Relaxed structures from a DFT study of a Si dangling bond (backed by two Si and one O) near the interface of HfO2 on Si(001)

They can include metastable forms and reference structures, such as a clean host or a free molecule. Learned potentials proposed many of the starting structures, and made any amorphous part.

A reaction's end (H5Hf39O90Si104, charge +1), relaxed in r2SCAN:
238
Lattice="10.8885 0 0 0 10.8885 0 -0.3885 -0.5417 31.6355" pbc="T T T"
O 1.388 9.356 0.148
O 1.244 4.163 0.232
Si 7.732 8.387 0.421
Si 0.192 10.458 0.405
Si 5.449 10.706 0.413
Si 2.432 3.06 0.528
Si 0.01 5.175 0.634
Si 7.483 3.185 0.712
Si 5.862 4.982 0.714
Si 2.441 8.226 0.692
Si 1.264 1.307 1.665
Si 9.384 9.479 1.739
Si 6.598 1.335 1.834
Si 9.346 4.012 1.918
Si 4.012 4.092 1.907
Si 1.179 6.736 1.947
Si 6.747 6.789 1.893
Si 4 9.5 1.862
Si 8.06 -0.013 3.128
Si 10.762 2.591 3.144
Si 2.6 0.009 3.155
Si 5.332 8.118 3.226
Si 10.686 8.136 3.213
Si 5.261 2.649 3.267
Si 2.625 5.431 3.256
Si 8.098 5.459 3.291
Si 1.23 4.009 4.523
Si 1.212 9.517 4.516
Si 6.707 9.512 4.53
Si 3.915 1.31 4.616
Si 9.4 1.301 4.555
Si 6.668 4.054 4.566
Si 3.952 6.794 4.612
Si 9.426 6.792 4.656
Si 5.326 -0.048 5.916
Si 10.746 -0.048 5.924
Si 2.564 2.687 5.945
Si 8.041 2.684 5.909
Si 5.307 5.406 5.946
Si 10.798 5.387 5.929
Si 2.564 8.158 5.918
Si 8.028 8.16 5.944
Si 1.202 1.324 7.289
Si 6.675 1.323 7.288
Si 3.937 4.046 7.309
Si 9.404 4.044 7.27
Si 1.241 6.766 7.304
Si 6.669 6.787 7.286
Si 3.948 9.493 7.274
Si 9.392 9.495 7.315
Si 2.585 -0.032 8.62
Si 10.745 2.692 8.648
Si 8.046 5.42 8.614
Si 5.29 8.126 8.643
Si 8.024 -0.035 8.673
Si 5.308 2.678 8.658
Si 2.591 5.411 8.685
Si 10.746 8.119 8.662
Si 3.916 1.315 10.009
Si 9.393 1.344 10.015
Si 1.21 4.038 10.035
Si 6.689 4.075 9.977
Si 9.384 6.748 10.024
Si 3.966 6.77 10.039
Si 1.243 9.494 9.99
Si 6.632 9.483 10.02
Si -0.103 -0.016 11.339
Si 8.044 2.741 11.348
Si 5.254 -0.045 11.381
Si 2.57 2.668 11.396
Si -0.14 5.401 11.407
Si 5.333 5.388 11.38
Si 2.59 8.142 11.368
Si 7.972 8.08 11.361
Si 6.604 1.42 12.63
Si 9.377 9.488 12.586
Si 3.962 4.025 12.729
Si 1.266 6.763 12.729
Si 1.219 1.317 12.796
Si 9.39 4.052 12.797
Si 6.649 6.72 12.809
Si 3.907 9.478 12.793
Si 8.007 0.034 13.812
Si 10.711 8.143 13.957
Si 5.292 2.687 14.141
Si 2.669 5.403 14.102
Si 5.241 8.073 14.145
Si 2.566 -0.037 14.197
Si -0.103 2.717 14.173
Si 8.017 5.36 14.209
Si 6.699 9.585 15.158
Si 9.256 1.314 15.302
Si 9.488 6.761 15.409
Si 1.14 9.413 15.432
Si 1.332 4.083 15.526
Si 3.98 1.297 15.578
Si 6.614 4.014 15.617
Si 3.942 6.717 15.646
Si 8.132 8.334 16.435
Si 10.344 10.597 16.555
Si 0.355 5.863 16.714
Si 2.001 7.614 16.663
Si 5.571 -0.024 16.76
Si 7.7 2.281 16.795
Si 2.93 2.957 16.908
Si 5.159 5.195 17.112
O 9.195 9.482 17.208
O 6.658 1.092 17.345
O 7.006 7.647 17.349
O 4.048 4.013 17.601
O 10.597 0.432 18.021
H 8.403 2.824 17.984
O 5.016 9.885 17.984
H 2.173 8.048 18.068
O -0.012 5.418 18.227
O 2.377 2.325 18.32
O 5.747 5.756 18.544
Hf 5.972 8 19.028
Hf 9.227 10.234 19.293
O 7.701 9.002 19.426
Hf 0.989 1.395 19.458
O 1.664 10.291 19.549
O 3.9 7.881 19.586
Hf 3.666 9.99 19.704
O 10.573 2.84 19.798
O 8.082 0.896 19.887
O 8.572 6.166 19.853
O 4.322 1.051 19.959
O 5.959 3.017 20.024
Hf 10.103 4.863 19.953
Hf 3.931 3.162 20.183
O 10.105 8.746 20.294
Hf 6.809 4.96 20.43
O 2.466 4.55 20.489
O 8.488 3.783 20.642
O 5.462 9.718 20.646
O 10.48 0.379 20.787
Hf 6.245 0.875 20.776
O 6.505 7.136 20.753
O 2.077 1.962 21.079
O 4.798 5.061 21.052
Hf 3.323 6.609 21.129
Hf 8.375 7.851 21.161
Hf 9.197 2.019 21.369
O 0.325 5.279 21.538
Hf 0.843 9.579 21.473
O 1.502 7.645 21.588
O 2.931 10.075 21.645
O 7.575 9.934 21.914
O 7.292 1.957 22.172
O 4.051 2.874 22.241
Hf 1.641 3.804 22.272
O 4.393 7.663 22.34
O 9.111 6.349 22.423
O 6.874 4.952 22.492
O -0.239 2.822 22.568
O 5.242 0.472 22.669
Hf 3.2 0.882 22.729
O 10.141 8.733 22.831
Hf 5.669 9.105 22.755
O 3.02 5.425 22.934
Hf 0.134 6.767 22.989
Hf 5.003 4.52 23.221
O 1.038 -0.281 23.295
O 7.391 7.979 23.255
O 9.203 0.775 23.396
O 2.025 2.246 23.681
Hf 8.6 9.765 23.711
O 0.838 5.044 24.048
Hf 7.791 6.024 24.003
Hf 0.195 1.468 24.081
Hf 6.76 1.502 24.067
O 6.026 3.277 24.425
O 1.606 7.732 24.364
O 3.286 -0.265 24.492
O 5.677 6.009 24.519
O 6.66 10.377 24.496
O 9.909 6.667 24.839
O 4.952 8.593 24.777
Hf 2.601 5.984 24.93
O 3.637 4.223 25.094
O 8.52 4.437 25.189
Hf 1.656 9.59 25.248
O 0.229 2.852 25.539
O 5.082 1.368 25.574
O 7.996 1.532 25.744
Hf 10.482 4.79 25.745
O 8.882 9.614 25.709
O 0.707 0.39 25.818
O 7.61 7.038 25.856
Hf 4.796 10.297 25.886
Hf 5.637 7.259 26.12
Hf 4.337 2.999 26.435
O 1.373 5.624 26.514
O 3.618 6.827 26.502
Hf 9.386 7.748 26.543
Hf 7.73 3.33 26.798
O 0.328 8.673 26.803
O 3.055 9.505 26.802
O 5.872 4.25 26.889
O 6.236 9.24 27.061
Hf 7.965 -0.071 27.225
O 9.713 3.358 27.338
Hf 0.427 1.838 27.351
O 2.46 2.692 27.366
O 9.861 5.977 27.494
O 4.492 0.342 27.948
O 9.79 0.447 27.87
O 7.027 1.739 27.95
Hf 2.222 6.64 28.075
O 6.119 6.795 28.176
O 8.768 8.821 28.244
O 1.409 0.204 28.581
O 7.779 4.346 28.711
O 3.607 5.332 28.718
Hf -0.097 9.702 28.687
O 4.699 2.982 28.767
Hf 3.083 9.996 28.773
Hf 5.813 4.921 28.876
Hf 10.018 4.603 29.011
O 1.711 8.461 29.013
O 0.474 2.959 29.09
O 6.973 -0.366 29.181
Hf 2.447 3.626 29.176
O 1.123 5.356 29.167
Hf 6.747 8.51 29.158
Hf 5.628 1.203 29.291
O 4.502 8.498 29.347
H 4.236 7.885 30.047
O 7.697 7.382 30.536
O 10.195 10.162 30.518
O 4.482 -0.008 30.66
O 2.774 2.392 30.71
O 5.376 4.922 30.8
H 7.287 2.301 30.86
O 9.757 5.078 30.912
H 2.705 7.007 31.154
O 6.185 9.01 31.535

A reaction's end (H5Hf39O90Si104, charge +1), relaxed in r2SCAN:
238
Lattice="10.8885 0 0 0 10.8885 0 -0.3885 -0.5417 31.6355" pbc="T T T"
O 6.578 9.636 0.029
O 1.231 4.176 0.275
O 1.392 9.397 0.25
Si 7.691 8.411 0.396
Si 0.163 10.525 0.413
Si 2.435 3.082 0.538
Si 5.527 10.83 0.499
Si 10.868 5.17 0.62
Si 5.877 4.978 0.716
Si 7.512 3.199 0.753
Si 2.343 8.417 1.081
Si 1.261 1.346 1.689
Si 9.374 9.488 1.721
Si 4.026 4.099 1.919
Si 6.739 6.809 1.889
Si 4.084 9.616 1.95
Si 6.655 1.391 1.952
Si 9.347 4.041 1.962
Si 1.15 6.691 1.997
Si 8.097 -0.01 3.175
Si 2.578 0.061 3.21
Si 10.77 2.622 3.179
Si 10.679 8.18 3.229
Si 5.267 2.691 3.323
Si 2.653 5.432 3.29
Si 8.087 5.497 3.31
Si 5.352 8.129 3.264
Si 9.419 1.32 4.591
Si 1.24 4.027 4.557
Si 6.673 4.094 4.606
Si 3.957 6.819 4.643
Si 1.208 9.542 4.555
Si 6.725 9.528 4.565
Si 3.928 1.343 4.662
Si 9.428 6.811 4.675
Si 5.335 -0.033 5.944
Si 8.045 2.704 5.932
Si 2.565 8.178 5.944
Si 10.753 -0.022 5.967
Si 2.567 2.71 5.985
Si 5.312 5.436 5.982
Si 10.802 5.408 5.951
Si 8.042 8.181 5.976
Si 1.211 1.345 7.324
Si 6.679 1.344 7.311
Si 3.944 4.071 7.339
Si 9.408 4.063 7.29
Si 1.241 6.786 7.328
Si 6.678 6.81 7.316
Si 3.952 9.512 7.297
Si 9.396 9.517 7.347
Si 2.592 -0.016 8.645
Si 8.05 5.435 8.635
Si 8.024 -0.016 8.697
Si 5.311 2.696 8.68
Si 10.747 2.712 8.671
Si 2.591 5.43 8.708
Si 5.293 8.146 8.665
Si 10.748 8.136 8.687
Si 3.92 1.332 10.03
Si 9.394 1.362 10.033
Si 6.692 4.091 9.994
Si 9.386 6.764 10.044
Si 1.247 9.51 10.008
Si 6.632 9.502 10.041
Si 1.211 4.055 10.055
Si 3.968 6.787 10.057
Si -0.103 -0.001 11.352
Si 5.253 -0.03 11.399
Si 2.57 2.683 11.412
Si 8.044 2.756 11.363
Si 5.333 5.402 11.393
Si 10.747 5.415 11.423
Si 7.97 8.093 11.377
Si 2.59 8.157 11.383
Si 6.603 1.435 12.641
Si 9.378 9.502 12.596
Si 3.962 4.039 12.74
Si 1.265 6.776 12.74
Si 1.217 1.33 12.808
Si 9.387 4.064 12.809
Si 6.646 6.732 12.822
Si 3.905 9.491 12.805
Si 8.005 0.047 13.817
Si 10.707 8.152 13.966
Si 5.289 2.697 14.147
Si 2.666 5.416 14.108
Si 2.561 -0.028 14.205
Si -0.109 2.727 14.181
Si 8.012 5.368 14.218
Si 5.235 8.083 14.154
Si 6.696 9.596 15.156
Si 9.251 1.324 15.308
Si 9.483 6.768 15.414
Si 1.136 9.421 15.437
Si 1.327 4.093 15.525
Si 3.976 1.306 15.576
Si 6.611 4.021 15.622
Si 3.936 6.727 15.652
Si 8.118 8.335 16.433
Si 10.333 10.597 16.552
Si 0.35 5.869 16.717
Si 1.994 7.621 16.667
Si 5.562 -0.019 16.755
Si 7.693 2.286 16.802
Si 2.92 2.961 16.902
Si 5.151 5.199 17.109
O 9.185 9.48 17.196
O 6.648 1.098 17.34
O 6.981 7.642 17.325
O 4.038 4.016 17.588
O 10.581 0.43 18.013
H 8.394 2.828 17.992
O 5.001 9.881 17.96
H 2.161 8.055 18.071
O -0.015 5.415 18.224
O 2.362 2.322 18.304
O 5.739 5.755 18.537
Hf 5.963 7.992 19.024
Hf 9.216 10.223 19.288
Hf 0.978 1.387 19.448
O 7.7 8.981 19.401
O 1.651 10.28 19.525
O 3.891 7.87 19.562
Hf 3.654 9.979 19.685
O 10.559 2.83 19.776
O 8.555 6.148 19.828
O 8.068 0.885 19.87
O 4.307 1.041 19.929
Hf 10.089 4.85 19.947
O 5.951 3.002 20.005
Hf 3.92 3.151 20.169
O 10.1 8.73 20.275
Hf 6.804 4.948 20.421
O 2.455 4.536 20.466
O 8.478 3.767 20.63
O 5.461 9.707 20.611
O 6.498 7.13 20.749
O 10.468 0.366 20.773
Hf 6.227 0.876 20.754
O 4.789 5.045 21.03
O 2.064 1.948 21.062
Hf 3.307 6.593 21.107
Hf 8.372 7.839 21.152
Hf 9.184 2.003 21.357
O 0.321 5.261 21.523
Hf 0.834 9.56 21.451
O 1.491 7.627 21.559
O 2.923 10.058 21.621
O 7.585 9.895 21.882
O 7.282 1.938 22.157
O 4.035 2.858 22.217
Hf 1.634 3.786 22.257
O 4.382 7.646 22.309
O 9.104 6.327 22.397
O -0.25 2.807 22.547
O 6.871 4.931 22.474
O 5.231 0.453 22.634
Hf 3.191 0.862 22.712
Hf 5.67 9.08 22.722
O 10.135 8.713 22.815
O 3.009 5.408 22.909
Hf 0.125 6.746 22.973
Hf 4.995 4.503 23.196
O 7.391 7.955 23.245
O 1.028 -0.298 23.266
O 9.186 0.76 23.384
O 2.015 2.23 23.662
Hf 8.592 9.743 23.696
O 0.829 5.02 24.031
Hf 7.793 6 23.993
Hf 0.183 1.454 24.064
Hf 6.764 1.481 24.061
O 1.602 7.701 24.324
O 5.996 3.247 24.391
O 6.635 10.348 24.449
O 3.278 -0.271 24.469
O 5.683 5.98 24.491
O 4.942 8.561 24.73
O 9.897 6.643 24.817
Hf 2.588 5.957 24.908
O 3.633 4.205 25.062
O 8.511 4.405 25.174
Hf 1.63 9.562 25.204
O 0.212 2.833 25.518
O 5.096 1.339 25.561
O 7.973 1.504 25.742
Hf 10.471 4.774 25.728
O 8.84 9.595 25.688
O 0.701 0.375 25.783
Hf 4.798 10.264 25.837
O 7.607 7.003 25.853
Hf 5.628 7.231 26.086
Hf 4.338 2.976 26.396
O 1.369 5.591 26.503
O 3.612 6.788 26.474
Hf 9.372 7.749 26.543
O 0.331 8.675 26.72
O 3.054 9.422 26.729
Hf 7.743 3.291 26.801
O 5.884 4.201 26.874
O 6.192 9.182 27.04
Hf 7.986 -0.124 27.273
Hf 0.441 1.809 27.333
O 2.462 2.673 27.327
O 9.723 3.359 27.328
O 9.874 5.971 27.486
O 4.46 0.319 27.915
O 9.797 0.467 27.856
O 7.084 1.718 27.989
Hf 2.225 6.606 28.052
O 6.022 6.753 28.135
O 8.87 8.871 28.2
O 1.41 0.185 28.523
O 4.688 2.957 28.739
O 7.783 4.345 28.71
O 3.604 5.289 28.691
Hf -0.103 9.685 28.651
Hf 3.075 9.885 28.67
Hf 5.803 4.889 28.858
Hf 10.02 4.597 28.989
O 1.632 8.404 28.977
O 6.942 -0.426 29.145
O 0.478 2.948 29.075
Hf 2.454 3.595 29.14
Hf 5.609 1.171 29.241
O 1.137 5.336 29.181
Hf 6.384 8.504 29.168
O 4.425 8.608 29.419
O 7.506 7.398 30.499
O 10.246 10.182 30.513
O 2.758 2.416 30.723
O 4.636 0.191 30.803
O 5.367 4.858 30.795
H 7.35 2.276 30.93
O 9.745 5.088 30.906
H 3.254 7.22 30.888
H 2.786 6.659 31.113

A reaction's end (H5Hf39O90Si104, charge +1), relaxed in r2SCAN:
238
Lattice="10.8885 0 0 0 10.8885 0 -0.3885 -0.5417 31.6355" pbc="T T T"
O 1.18 4.146 0.224
O 1.278 9.33 0.169
Si 7.593 8.351 0.339
Si 0.125 10.482 0.408
Si 5.303 10.669 0.399
Si 2.383 3.057 0.509
Si 10.852 5.17 0.646
Si 7.414 3.16 0.706
Si 5.801 4.96 0.711
Si 2.349 8.224 0.722
Si 1.215 1.307 1.67
Si 9.278 9.461 1.662
Si 6.5 1.309 1.796
Si 9.279 4.004 1.9
Si 3.946 4.088 1.903
Si 6.674 6.777 1.879
Si 3.901 9.491 1.892
Si 1.11 6.723 1.979
Si 7.978 -0.037 3.086
Si 10.706 2.594 3.134
Si 2.524 0.013 3.177
Si 5.267 8.106 3.221
Si 10.589 8.143 3.184
Si 5.194 2.637 3.253
Si 2.57 5.421 3.267
Si 8.035 5.455 3.276
Si 9.329 1.286 4.52
Si 1.171 4.002 4.526
Si 1.128 9.508 4.506
Si 6.645 9.503 4.52
Si 3.859 1.306 4.621
Si 6.608 4.043 4.55
Si 3.895 6.787 4.615
Si 9.361 6.789 4.645
Si 5.274 -0.053 5.913
Si 10.676 -0.049 5.911
Si 2.51 2.684 5.948
Si 7.987 2.674 5.891
Si 5.256 5.398 5.94
Si 10.742 5.389 5.922
Si 2.499 8.157 5.907
Si 7.969 8.156 5.937
Si 1.145 1.317 7.28
Si 6.627 1.319 7.281
Si 3.888 4.043 7.307
Si 9.351 4.037 7.257
Si 1.189 6.763 7.3
Si 6.618 6.78 7.281
Si 3.892 9.488 7.265
Si 9.336 9.491 7.309
Si 2.537 -0.033 8.613
Si 10.699 2.692 8.64
Si 8.002 5.417 8.607
Si 5.241 8.124 8.635
Si 7.978 -0.035 8.67
Si 5.265 2.677 8.653
Si 2.547 5.412 8.681
Si 10.7 8.121 8.657
Si 3.875 1.312 10.003
Si 9.353 1.342 10.011
Si 1.169 4.035 10.028
Si 6.65 4.073 9.973
Si 9.344 6.745 10.017
Si 3.925 6.768 10.036
Si 1.203 9.492 9.986
Si 6.59 9.48 10.014
Si -0.137 -0.014 11.337
Si 8.011 2.744 11.345
Si 5.219 -0.044 11.376
Si 2.535 2.67 11.391
Si 5.299 5.39 11.377
Si 10.715 5.403 11.402
Si 2.557 8.145 11.366
Si 7.937 8.081 11.356
Si 6.576 1.42 12.626
Si 9.348 9.486 12.584
Si 3.931 4.025 12.726
Si 1.238 6.762 12.726
Si 1.19 1.318 12.794
Si 9.362 4.053 12.795
Si 6.62 6.722 12.807
Si 3.879 9.479 12.79
Si 7.986 0.041 13.809
Si 10.687 8.143 13.958
Si 5.269 2.69 14.135
Si 2.645 5.408 14.1
Si 5.22 8.079 14.144
Si 2.543 -0.033 14.194
Si -0.126 2.723 14.173
Si 7.996 5.366 14.208
Si 6.686 9.588 15.155
Si 9.24 1.316 15.304
Si 9.474 6.76 15.416
Si 1.122 9.415 15.429
Si 1.315 4.087 15.528
Si 3.964 1.298 15.573
Si 6.597 4.016 15.609
Si 3.925 6.72 15.645
Si 8.125 8.342 16.434
Si 10.335 10.603 16.559
Si 0.344 5.865 16.728
Si 1.988 7.619 16.665
Si 5.56 -0.02 16.754
Si 7.684 2.287 16.793
Si 2.923 2.963 16.903
Si 5.153 5.201 17.111
O 9.188 9.488 17.209
O 6.64 1.101 17.344
O 6.994 7.649 17.337
O 4.043 4.016 17.595
O 10.603 0.43 18.026
H 8.385 2.834 17.982
O 5.015 9.885 17.976
H 2.17 8.056 18.069
O -0.003 5.423 18.246
O 2.372 2.332 18.313
O 5.748 5.756 18.542
Hf 5.984 8.003 19.028
Hf 9.24 10.233 19.308
O 7.727 8.986 19.414
Hf 1.003 1.4 19.462
O 3.918 7.89 19.589
O 1.682 10.3 19.553
Hf 3.686 9.998 19.706
O 10.594 2.85 19.805
O 8.099 0.905 19.883
O 4.333 1.064 19.939
O 8.592 6.158 19.858
O 5.981 3.017 20.021
Hf 10.135 4.869 19.985
Hf 3.95 3.17 20.189
O 10.126 8.752 20.32
Hf 6.838 4.96 20.431
O 2.499 4.565 20.495
O 5.5 9.736 20.629
O 8.515 3.783 20.65
O 6.526 7.133 20.748
O 10.497 0.387 20.79
Hf 6.257 0.906 20.756
O 2.1 1.979 21.082
O 4.833 5.063 21.067
Hf 3.355 6.623 21.143
Hf 8.392 7.849 21.163
Hf 9.222 2.02 21.38
Hf 0.871 9.595 21.483
O 0.374 5.288 21.568
O 1.54 7.66 21.594
O 2.961 10.079 21.644
O 7.645 9.909 21.889
O 7.31 1.955 22.172
O 4.079 2.881 22.246
Hf 1.685 3.817 22.285
O 4.438 7.673 22.337
O 9.174 6.366 22.424
O 6.928 4.939 22.493
O 5.258 0.476 22.649
O -0.21 2.846 22.568
Hf 3.21 0.882 22.74
Hf 5.72 9.119 22.74
O 10.221 8.754 22.883
O 3.058 5.44 22.951
Hf 0.194 6.787 23.012
Hf 5.045 4.528 23.221
O 7.439 7.969 23.244
O 1.08 -0.214 23.271
O 9.234 0.792 23.398
O 2.06 2.276 23.697
Hf 8.641 9.775 23.708
Hf 7.871 6.016 23.999
Hf 0.222 1.512 24.093
Hf 6.77 1.475 24.059
O 0.893 5.063 24.105
O 1.673 7.74 24.369
O 6.696 10.353 24.433
O 3.302 -0.25 24.497
O 6.042 3.263 24.455
O 5.768 5.997 24.505
O 4.989 8.604 24.748
O 9.983 6.677 24.864
Hf 2.629 5.994 24.968
O 3.694 4.251 25.091
O 8.599 4.439 25.207
Hf 1.649 9.606 25.257
O 5.122 1.325 25.563
O 0.28 2.903 25.563
O 7.994 1.502 25.743
O 8.871 9.631 25.712
O 0.725 0.437 25.809
Hf 10.56 4.843 25.804
O 7.699 7.05 25.837
Hf 4.77 10.269 25.893
Hf 5.735 7.274 26.065
Hf 4.401 2.985 26.382
O 3.73 6.862 26.462
Hf 9.442 7.81 26.568
Hf 7.778 3.265 26.744
O 1.476 5.704 26.65
O 0.366 8.745 26.737
O 3.031 9.499 26.8
O 5.939 4.183 26.916
O 6.23 9.198 27.064
Hf 8.014 -0.143 27.313
O 2.552 2.683 27.34
Hf 0.471 1.863 27.358
O 9.712 3.351 27.356
O 9.892 6.006 27.533
O 4.504 0.333 27.94
O 9.811 0.538 27.872
O 7.083 1.696 28
O 6.127 6.728 28.095
Hf 2.541 6.87 28.107
O 8.923 8.93 28.216
O 1.43 0.288 28.563
O 3.678 5.321 28.694
Hf -0.082 9.763 28.704
O 4.736 2.96 28.793
O 7.831 4.328 28.764
Hf 3.092 10.014 28.833
Hf 5.857 4.894 28.884
O 0.575 3.183 28.996
Hf 9.898 4.64 28.992
O 1.616 8.544 29.037
Hf 2.574 3.623 29.129
O 4.226 8.316 29.076
O 6.914 -0.468 29.202
Hf 6.26 8.47 29.168
Hf 5.663 1.166 29.279
O 1.22 5.611 29.333
H 1.195 5.979 30.228
O 7.431 7.34 30.436
O 10.203 10.28 30.524
O 4.363 -0.126 30.584
O 2.75 2.404 30.699
O 5.339 4.873 30.791
H 7.234 2.292 30.852
O 9.807 5.167 30.904
H 2.615 7.014 31.185
O 5.996 8.952 31.515

A reaction's end (H5Hf39O90Si104, charge +1), relaxed in r2SCAN:
238
Lattice="10.8885 0 0 0 10.8885 0 -0.3885 -0.5417 31.6355" pbc="T T T"
O 6.576 9.636 0.029
O 1.23 4.177 0.275
O 1.39 9.397 0.25
Si 7.689 8.412 0.396
Si 0.162 10.526 0.412
Si 2.434 3.084 0.539
Si 5.523 10.83 0.498
Si 10.866 5.171 0.62
Si 5.874 4.981 0.715
Si 7.509 3.2 0.751
Si 2.34 8.417 1.081
Si 1.26 1.347 1.689
Si 9.372 9.49 1.721
Si 6.651 1.392 1.949
Si 4.024 4.102 1.92
Si 6.739 6.81 1.889
Si 4.082 9.615 1.949
Si 9.344 4.042 1.962
Si 1.147 6.691 1.998
Si 8.094 -0.007 3.173
Si 2.576 0.061 3.209
Si 10.769 2.623 3.178
Si 10.677 8.181 3.229
Si 5.266 2.693 3.322
Si 2.651 5.434 3.29
Si 8.086 5.498 3.31
Si 5.351 8.13 3.265
Si 9.417 1.322 4.59
Si 1.238 4.028 4.557
Si 6.672 4.095 4.606
Si 3.955 6.821 4.643
Si 1.207 9.543 4.555
Si 6.724 9.53 4.565
Si 3.926 1.344 4.661
Si 9.427 6.813 4.675
Si 5.334 -0.031 5.944
Si 8.043 2.705 5.932
Si 2.563 8.18 5.945
Si 10.75 -0.021 5.966
Si 2.566 2.711 5.984
Si 5.311 5.438 5.981
Si 10.801 5.41 5.95
Si 8.04 8.182 5.975
Si 1.21 1.346 7.324
Si 6.678 1.345 7.311
Si 3.943 4.073 7.339
Si 9.407 4.065 7.29
Si 1.24 6.787 7.328
Si 6.676 6.811 7.315
Si 3.951 9.514 7.297
Si 9.395 9.519 7.347
Si 2.59 -0.014 8.645
Si 8.049 5.437 8.635
Si 8.022 -0.014 8.697
Si 5.31 2.697 8.68
Si 10.745 2.713 8.67
Si 2.59 5.432 8.708
Si 5.292 8.148 8.665
Si 10.747 8.138 8.687
Si 3.919 1.333 10.03
Si 9.393 1.363 10.033
Si 6.691 4.093 9.994
Si 9.384 6.765 10.043
Si 1.246 9.511 10.008
Si 6.631 9.503 10.041
Si 1.21 4.057 10.055
Si 3.967 6.789 10.056
Si -0.104 0 11.352
Si 5.252 -0.029 11.399
Si 2.568 2.684 11.412
Si 8.043 2.757 11.363
Si 5.332 5.404 11.393
Si 10.746 5.416 11.423
Si 7.969 8.094 11.377
Si 2.589 8.158 11.383
Si 6.602 1.436 12.64
Si 9.377 9.503 12.596
Si 3.961 4.041 12.74
Si 1.264 6.777 12.74
Si 1.216 1.331 12.808
Si 9.387 4.065 12.809
Si 6.645 6.734 12.822
Si 3.904 9.492 12.805
Si 8.004 0.049 13.817
Si 10.706 8.153 13.966
Si 5.288 2.699 14.147
Si 2.665 5.417 14.108
Si 2.56 -0.026 14.204
Si -0.11 2.728 14.181
Si 8.012 5.369 14.218
Si 5.234 8.085 14.154
Si 6.695 9.597 15.156
Si 9.25 1.325 15.309
Si 9.483 6.769 15.414
Si 1.135 9.422 15.437
Si 1.326 4.094 15.525
Si 3.976 1.307 15.576
Si 6.61 4.022 15.622
Si 3.936 6.728 15.652
Si 8.118 8.336 16.433
Si 10.333 10.598 16.552
Si 0.349 5.87 16.718
Si 1.993 7.622 16.667
Si 5.562 -0.018 16.755
Si 7.692 2.288 16.802
Si 2.92 2.962 16.902
Si 5.15 5.2 17.109
O 9.185 9.481 17.195
O 6.647 1.099 17.34
O 6.98 7.643 17.325
O 4.037 4.017 17.588
O 10.581 0.431 18.013
H 8.393 2.83 17.992
O 5.001 9.882 17.96
H 2.16 8.056 18.072
O -0.015 5.416 18.225
O 2.362 2.323 18.304
O 5.739 5.755 18.537
Hf 5.963 7.992 19.024
Hf 9.216 10.224 19.288
Hf 0.978 1.388 19.448
O 7.7 8.982 19.4
O 1.651 10.281 19.525
O 3.892 7.87 19.562
Hf 3.654 9.98 19.685
O 10.56 2.831 19.776
O 8.556 6.149 19.828
O 8.068 0.886 19.87
O 4.307 1.042 19.929
Hf 10.09 4.851 19.948
O 5.952 3.002 20.004
Hf 3.921 3.152 20.169
O 10.101 8.731 20.276
Hf 6.805 4.949 20.42
O 2.456 4.537 20.466
O 8.478 3.768 20.63
O 5.461 9.707 20.611
O 6.499 7.13 20.748
O 10.469 0.367 20.773
Hf 6.228 0.876 20.754
O 4.79 5.046 21.03
O 2.065 1.949 21.062
Hf 3.308 6.593 21.107
Hf 8.373 7.839 21.152
Hf 9.184 2.004 21.357
O 0.322 5.262 21.524
Hf 0.834 9.56 21.451
O 1.491 7.628 21.56
O 2.924 10.058 21.621
O 7.586 9.896 21.882
O 7.283 1.939 22.156
O 4.036 2.859 22.217
Hf 1.635 3.787 22.257
O 4.383 7.647 22.309
O 9.105 6.328 22.396
O -0.249 2.808 22.547
O 6.872 4.932 22.473
O 5.232 0.454 22.633
Hf 3.192 0.863 22.712
Hf 5.671 9.081 22.722
O 10.136 8.714 22.815
O 3.01 5.409 22.909
Hf 0.126 6.747 22.974
Hf 4.996 4.504 23.197
O 7.391 7.956 23.244
O 1.029 -0.298 23.266
O 9.186 0.761 23.384
O 2.015 2.23 23.662
Hf 8.592 9.744 23.696
O 0.83 5.021 24.032
Hf 7.794 6 23.993
Hf 0.184 1.454 24.064
Hf 6.765 1.482 24.061
O 1.603 7.702 24.325
O 5.999 3.248 24.39
O 6.635 10.349 24.448
O 3.278 -0.271 24.469
O 5.683 5.981 24.491
O 4.943 8.562 24.73
O 9.898 6.643 24.817
Hf 2.589 5.958 24.908
O 3.634 4.205 25.063
O 8.512 4.406 25.174
Hf 1.631 9.563 25.205
O 0.213 2.834 25.518
O 5.096 1.34 25.56
O 7.973 1.505 25.742
Hf 10.472 4.775 25.728
O 8.841 9.596 25.687
O 0.702 0.377 25.783
Hf 4.798 10.265 25.836
O 7.608 7.004 25.852
Hf 5.629 7.232 26.085
Hf 4.338 2.976 26.397
O 1.37 5.592 26.504
O 3.613 6.789 26.474
Hf 9.373 7.75 26.543
O 0.332 8.676 26.72
O 3.054 9.425 26.729
Hf 7.744 3.292 26.801
O 5.885 4.201 26.875
O 6.193 9.183 27.039
Hf 7.986 -0.123 27.273
Hf 0.441 1.81 27.333
O 2.462 2.674 27.328
O 9.723 3.36 27.328
O 9.875 5.971 27.486
O 4.461 0.321 27.914
O 9.797 0.468 27.856
O 7.084 1.719 27.989
Hf 2.227 6.608 28.052
O 6.024 6.753 28.133
O 8.87 8.872 28.2
O 1.411 0.187 28.524
O 4.689 2.957 28.741
O 7.783 4.345 28.71
O 3.605 5.29 28.69
Hf -0.102 9.686 28.651
Hf 3.077 9.887 28.671
Hf 5.803 4.889 28.858
Hf 10.02 4.598 28.989
O 1.633 8.406 28.977
O 6.942 -0.425 29.145
O 0.478 2.949 29.075
Hf 2.454 3.596 29.14
Hf 5.61 1.172 29.241
O 1.139 5.338 29.182
Hf 6.385 8.504 29.166
O 4.425 8.606 29.416
O 7.505 7.399 30.5
O 10.246 10.184 30.513
O 2.759 2.419 30.725
O 4.631 0.188 30.799
O 5.366 4.863 30.795
H 7.352 2.28 30.928
O 9.744 5.089 30.906
H 3.254 7.205 30.895
H 2.756 6.66 31.092
